Relaxed structures: Pnma ZrGe(110) on Cmc21 ZrGeTe4(010)

2 cells of ZrGe(110) on 2 of ZrGeTe4(010), with [1-10] along [100]; the film is strained by +2.7% and −1.2% in the plane and −0.2% along its normal. The learned potential PET-MAD placed the film on the substrate, for up to three pairs of terminations. DFT then relaxed up to 6 Å on each side of the interface, with the rest of the substrate held and the rest of the film rigid, and the same atoms of each slab alone.

The interface (40 Ge, 48 Te and 40 Zr atoms), relaxed in r2SCAN+rVV10:
128
Lattice="7.9903 0 0 0 11.0912 0 0 0 50.4" pbc="T T F"
Te 0.006 10.726 7.341
Te 4.001 10.726 7.341
Te 0.002 2.08 8.578
Te 3.998 2.08 8.578
Te 1.993 8.044 8.935
Te 5.988 8.044 8.935
Zr 1.999 0.023 9.461
Zr 5.994 0.023 9.461
Te 1.996 4.697 10.58
Te 5.991 4.697 10.58
Ge 3.994 7.691 10.696
Ge 7.989 7.691 10.696
Ge 1.997 2.131 11.38
Ge 5.992 2.131 11.38
Te 0.003 10.258 11.499
Te 3.998 10.258 11.499
Zr 0 5.552 12.606
Zr 3.995 5.552 12.606
Te 0 2.52 13.124
Te 3.995 2.52 13.124
Te 1.998 7.613 13.456
Te 5.993 7.613 13.456
Te 1.998 5.219 14.79
Te 5.993 5.219 14.79
Te 1.998 10.764 15.382
Te 5.993 10.764 15.382
Te 1.998 2.068 16.716
Te 5.993 2.068 16.716
Te 0 8.065 17.048
Te 3.995 8.065 17.048
Zr 0 0.006 17.566
Zr 3.995 0.006 17.566
Te 0 4.695 18.7
Te 3.995 4.695 18.7
Ge 1.998 7.665 18.799
Ge 5.993 7.665 18.799
Ge 0 2.119 19.501
Ge 3.995 2.119 19.501
Te 1.998 10.241 19.6
Te 5.993 10.241 19.6
Zr 1.998 5.552 20.733
Zr 5.993 5.552 20.733
Te 1.998 2.52 21.252
Te 5.993 2.52 21.252
Te 0 7.613 21.584
Te 3.995 7.613 21.584
Te 0 5.219 22.917
Te 3.995 5.219 22.917
Te 0 10.764 23.51
Te 3.995 10.764 23.51
Te 0 2.068 24.843
Te 3.995 2.068 24.843
Te 1.998 8.065 25.176
Te 5.993 8.065 25.176
Zr 1.997 11.082 25.675
Zr 5.996 11.076 25.659
Te 2.038 4.697 26.841
Te 5.997 4.692 26.893
Ge 0.003 7.706 26.936
Ge 3.987 7.684 26.965
Ge 6.029 2.077 27.535
Ge 1.977 2.089 27.582
Te 0.002 10.266 27.709
Te 4.004 10.25 27.688
Zr 0.075 5.571 28.875
Zr 4.002 5.581 28.904
Te 7.959 2.414 29.332
Te 4.025 2.324 29.374
Te 2.068 7.745 29.688
Te 5.94 7.699 29.682
Te 2.027 4.574 30.792
Te 6.096 4.94 31.128
Zr 3.878 6.568 32.093
Zr 3.812 0.752 32.152
Ge 4.817 9.248 32.393
Ge 4.879 3.134 32.61
Ge 1.239 0.6 32.709
Ge 1.233 6.253 32.926
Zr 2.1 9.083 33.286
Zr 2.113 3.444 33.38
Zr 6.958 10.537 33.816
Zr 6.988 4.999 33.902
Ge 7.739 2.285 34.04
Ge 7.682 7.895 34.021
Ge 4.319 5.065 34.462
Ge 4.323 10.596 34.557
Zr 5.162 2.126 35.046
Zr 5.135 7.741 34.95
Zr 2.058 0.764 35.503
Zr 2.074 6.323 35.524
Ge 2.834 8.968 35.914
Ge 2.871 3.436 35.958
Ge 7.442 0.661 36.261
Ge 7.448 6.247 36.275
Zr 0.217 3.519 36.691
Zr 0.218 9.074 36.681
Zr 5.143 4.969 37.162
Zr 5.134 10.496 37.191
Ge 5.915 2.31 37.64
Ge 5.915 7.855 37.64
Ge 2.498 5.091 37.98
Ge 2.498 10.637 37.98
Zr 3.277 2.187 38.37
Zr 3.277 7.733 38.37
Zr 0.229 0.758 38.929
Zr 0.229 6.303 38.929
Ge 1.006 3.444 39.346
Ge 1.006 8.99 39.346
Ge 5.599 0.616 39.618
Ge 5.599 6.161 39.618
Zr 6.392 3.545 40.09
Zr 6.392 9.091 40.09
Zr 3.295 4.961 40.603
Zr 3.295 10.507 40.603
Ge 4.089 2.277 40.964
Ge 4.089 7.823 40.964
Ge 0.754 5.053 41.654
Ge 0.754 10.599 41.654
Zr 1.462 2.202 41.754
Zr 1.462 7.748 41.754
Zr 6.384 0.795 42.191
Zr 6.384 6.34 42.191
Ge 7.163 3.449 42.882
Ge 7.163 8.994 42.882
Ge 3.736 0.937 43.152
Zr 4.518 3.703 43.177
Ge 3.736 6.483 43.152
Zr 4.518 9.249 43.177

The strained slab of Pnma ZrGe(110) alone (28 Ge and 28 Zr atoms), relaxed in r2SCAN+rVV10:
56
Lattice="7.9903 0 0 0 11.0912 0 0 0 24" pbc="T T F"
Zr 3.966 0.888 6.611
Ge 4.773 3.686 6.629
Zr 3.966 6.434 6.611
Ge 4.773 9.231 6.629
Ge 1.346 0.633 6.932
Ge 1.346 6.179 6.932
Zr 2.135 3.563 7.587
Zr 2.135 9.108 7.587
Zr 7.027 4.951 8.044
Zr 7.027 10.496 8.044
Ge 7.755 2.249 8.164
Ge 7.755 7.795 8.165
Ge 4.413 5.011 8.821
Ge 4.413 10.557 8.821
Zr 5.195 2.155 9.181
Zr 5.195 7.701 9.181
Zr 2.11 0.758 9.702
Zr 2.11 6.303 9.702
Ge 2.887 3.409 10.16
Ge 2.887 8.955 10.16
Ge 7.492 0.661 10.46
Ge 7.492 6.207 10.46
Zr 0.258 3.506 10.877
Zr 0.258 9.052 10.877
Zr 5.191 4.946 11.414
Zr 5.191 10.492 11.414
Ge 5.961 2.294 11.84
Ge 5.961 7.839 11.84
Ge 2.544 5.075 12.181
Ge 2.544 10.621 12.181
Zr 3.323 2.171 12.57
Zr 3.323 7.717 12.57
Zr 0.275 0.742 13.129
Zr 0.275 6.287 13.129
Ge 1.052 3.428 13.546
Ge 1.052 8.974 13.546
Ge 5.645 0.6 13.819
Ge 5.645 6.145 13.819
Zr 6.438 3.529 14.29
Zr 6.438 9.075 14.29
Zr 3.341 4.945 14.803
Zr 3.341 10.491 14.803
Ge 4.135 2.261 15.164
Ge 4.135 7.807 15.164
Ge 0.8 5.037 15.854
Ge 0.8 10.583 15.854
Zr 1.507 2.186 15.954
Zr 1.507 7.732 15.954
Zr 6.43 0.779 16.391
Zr 6.43 6.324 16.391
Ge 7.209 3.433 17.083
Ge 7.209 8.978 17.083
Ge 3.782 0.921 17.353
Zr 4.564 3.687 17.377
Ge 3.782 6.467 17.353
Zr 4.564 9.233 17.377

The interface (40 Ge, 48 Te and 40 Zr atoms), relaxed in r2SCAN+rVV10:
128
Lattice="7.9903 0 0 0 11.0912 0 0 0 50.4" pbc="T T F"
Te 0.006 10.726 7.101
Te 4.001 10.726 7.101
Te 0.002 2.08 8.339
Te 3.998 2.08 8.339
Te 1.993 8.044 8.696
Te 5.988 8.044 8.696
Zr 1.999 0.023 9.222
Zr 5.994 0.023 9.222
Te 1.996 4.697 10.341
Te 5.991 4.697 10.341
Ge 3.994 7.691 10.457
Ge 7.989 7.691 10.457
Ge 1.997 2.131 11.141
Ge 5.992 2.131 11.141
Te 0.003 10.258 11.259
Te 3.998 10.258 11.259
Zr 0 5.552 12.366
Zr 3.995 5.552 12.366
Te 0 2.52 12.885
Te 3.995 2.52 12.885
Te 1.998 7.613 13.217
Te 5.993 7.613 13.217
Te 1.998 5.219 14.55
Te 5.993 5.219 14.55
Te 1.998 10.764 15.143
Te 5.993 10.764 15.143
Te 1.998 2.068 16.476
Te 5.993 2.068 16.476
Te 0 8.065 16.808
Te 3.995 8.065 16.808
Zr 0 0.006 17.327
Zr 3.995 0.006 17.327
Te 0 4.695 18.46
Te 3.995 4.695 18.46
Ge 1.998 7.665 18.559
Ge 5.993 7.665 18.559
Ge 0 2.119 19.262
Ge 3.995 2.119 19.262
Te 1.998 10.241 19.361
Te 5.993 10.241 19.361
Zr 1.998 5.552 20.494
Zr 5.993 5.552 20.494
Te 1.998 2.52 21.012
Te 5.993 2.52 21.012
Te 0 7.613 21.345
Te 3.995 7.613 21.345
Te 0 5.219 22.678
Te 3.995 5.219 22.678
Te 0 10.764 23.271
Te 3.995 10.764 23.271
Te 0 2.068 24.604
Te 3.995 2.068 24.604
Te 1.998 8.065 24.936
Te 5.993 8.065 24.936
Zr 2.007 11.085 25.442
Zr 5.99 11.074 25.402
Te 2.071 4.719 26.659
Te 5.964 4.762 26.697
Ge 0.027 7.731 26.698
Ge 3.99 7.705 26.756
Ge 6.011 2.115 27.191
Ge 2.009 2.092 27.36
Te 0.002 10.286 27.464
Te 4.006 10.289 27.471
Zr 0.041 5.612 28.649
Zr 3.96 5.574 28.809
Te 7.891 2.388 29.055
Te 4.175 2.463 29.105
Te 5.944 7.696 29.384
Te 2.063 7.751 29.763
Te 1.894 4.216 30.379
Te 7.072 5.585 31.307
Ge 4.198 4.69 31.742
Ge 4.084 10.262 31.702
Zr 4.706 7.436 32.108
Zr 4.588 1.873 32.239
Zr 1.717 8.764 32.639
Ge 2.25 0.533 32.827
Zr 1.643 3.228 32.94
Ge 2.407 6.14 33.126
Ge 6.891 3.247 33.315
Ge 7.015 8.892 33.258
Zr 7.73 0.457 33.919
Zr 7.746 6.086 33.967
Zr 4.693 10.191 34.404
Zr 4.661 4.613 34.469
Ge 5.46 1.716 34.835
Ge 5.459 7.317 34.78
Ge 2.058 10.082 35.107
Ge 2.04 4.563 35.212
Zr 2.831 1.852 35.57
Zr 2.838 7.44 35.606
Zr 7.727 3.288 36.062
Zr 7.752 8.838 36.06
Ge 0.551 0.635 36.53
Ge 0.549 6.192 36.573
Ge 5.118 3.376 36.883
Ge 5.128 8.943 36.861
Zr 5.901 0.499 37.284
Zr 5.901 6.045 37.284
Zr 2.807 4.617 37.801
Zr 2.807 10.163 37.801
Ge 3.618 1.71 38.228
Ge 3.618 7.256 38.228
Ge 0.192 4.462 38.541
Ge 0.192 10.007 38.541
Zr 0.996 1.83 39.009
Zr 0.996 7.376 39.009
Zr 5.9 3.261 39.513
Zr 5.9 8.806 39.513
Ge 6.676 0.553 39.896
Ge 6.676 6.098 39.896
Ge 3.264 3.398 40.235
Ge 3.264 8.944 40.235
Zr 4.054 0.476 40.672
Zr 4.054 6.021 40.672
Zr 1.009 4.669 41.116
Zr 1.009 10.215 41.116
Ge 1.804 1.834 41.811
Ge 1.804 7.38 41.811
Zr 7.089 1.836 42.204
Zr 7.089 7.382 42.204
Ge 6.545 4.543 42.305
Ge 6.545 10.089 42.305
Zr 4.203 3.195 42.739
Zr 4.203 8.741 42.739
Ge 4.782 0.424 43.379
Ge 4.782 5.97 43.379

The strained slab of Pnma ZrGe(110) alone (28 Ge and 28 Zr atoms), relaxed in r2SCAN+rVV10:
56
Lattice="7.9903 0 0 0 11.0912 0 0 0 25.6" pbc="T T F"
Ge 4.01 4.68 6.975
Ge 4.01 10.225 6.975
Zr 4.638 1.933 7.604
Zr 4.638 7.478 7.604
Ge 2.294 0.596 8.073
Zr 1.732 3.287 8.117
Ge 2.293 6.141 8.072
Zr 1.732 8.833 8.117
Ge 7.035 3.312 8.525
Ge 7.035 8.858 8.525
Zr 7.813 0.476 9.209
Zr 7.813 6.022 9.209
Zr 4.766 4.657 9.655
Zr 4.766 10.202 9.655
Ge 5.556 1.746 10.102
Ge 5.556 7.292 10.102
Ge 2.14 4.583 10.426
Ge 2.14 10.129 10.426
Zr 2.906 1.881 10.825
Zr 2.906 7.426 10.825
Zr 7.828 3.285 11.32
Zr 7.828 8.83 11.32
Ge 0.632 0.634 11.806
Ge 0.631 6.18 11.806
Ge 5.204 3.388 12.116
Ge 5.204 8.934 12.116
Zr 5.984 0.496 12.54
Zr 5.984 6.041 12.54
Zr 2.89 4.614 13.057
Zr 2.89 10.159 13.057
Ge 3.701 1.706 13.484
Ge 3.701 7.252 13.484
Ge 0.275 4.458 13.796
Ge 0.275 10.004 13.796
Zr 1.079 1.827 14.264
Zr 1.079 7.372 14.264
Zr 5.983 3.257 14.768
Zr 5.983 8.803 14.768
Ge 6.759 0.549 15.152
Ge 6.759 6.095 15.152
Ge 3.347 3.394 15.491
Ge 3.347 8.94 15.491
Zr 4.137 0.472 15.927
Zr 4.137 6.018 15.927
Zr 1.092 4.666 16.372
Zr 1.092 10.211 16.372
Ge 1.888 1.831 17.067
Ge 1.888 7.376 17.067
Zr 7.172 1.833 17.46
Zr 7.172 7.378 17.46
Ge 6.628 4.54 17.561
Ge 6.628 10.085 17.561
Zr 4.286 3.192 17.995
Zr 4.286 8.737 17.995
Ge 4.865 0.421 18.634
Ge 4.865 5.966 18.634
